Relaxed crystal structures

ScAlTe3 (Ama2), relaxed in r2SCAN+rVV10:
{"group": "Ama2", "cell": {"a": 4.152, "b": 23.335, "c": 6.892}, "sites": [["Sc", "4b", 0.25, 0.1709, 0], ["Al", "4b", 0.25, 0.3725, 0.0813], ["Te", "4b", 0.25, 0.0732, 0.7312], ["Te", "4b", 0.25, 0.2722, 0.2595], ["Te", "4b", 0.25, 0.3878, 0.7106]]}

YAlTe3 (Ama2), relaxed in r2SCAN+rVV10:
{"group": "Ama2", "cell": {"a": 4.271, "b": 23.837, "c": 7.096}, "sites": [["Y", "4b", 0.25, 0.1685, 0], ["Al", "4b", 0.25, 0.3772, 0.0767], ["Te", "4b", 0.25, 0.0705, 0.7181], ["Te", "4b", 0.25, 0.2771, 0.24], ["Te", "4b", 0.25, 0.393, 0.7169]]}

YAlSe3 (Ama2), relaxed in r2SCAN+rVV10:
{"group": "Ama2", "cell": {"a": 4.005, "b": 21.856, "c": 6.589}, "sites": [["Y", "4b", 0.25, 0.1692, 0], ["Al", "4b", 0.25, 0.3805, 0.0676], ["Se", "4b", 0.25, 0.0718, 0.7078], ["Se", "4b", 0.25, 0.2807, 0.231], ["Se", "4b", 0.25, 0.3914, 0.7138]]}

ScAlSe3 (Ama2), relaxed in r2SCAN+rVV10:
{"group": "Ama2", "cell": {"a": 3.863, "b": 21.444, "c": 6.375}, "sites": [["Sc", "4b", 0.25, 0.1714, 0], ["Al", "4b", 0.25, 0.3751, 0.0724], ["Se", "4b", 0.25, 0.0747, 0.7225], ["Se", "4b", 0.25, 0.2754, 0.2504], ["Se", "4b", 0.25, 0.3865, 0.7064]]}
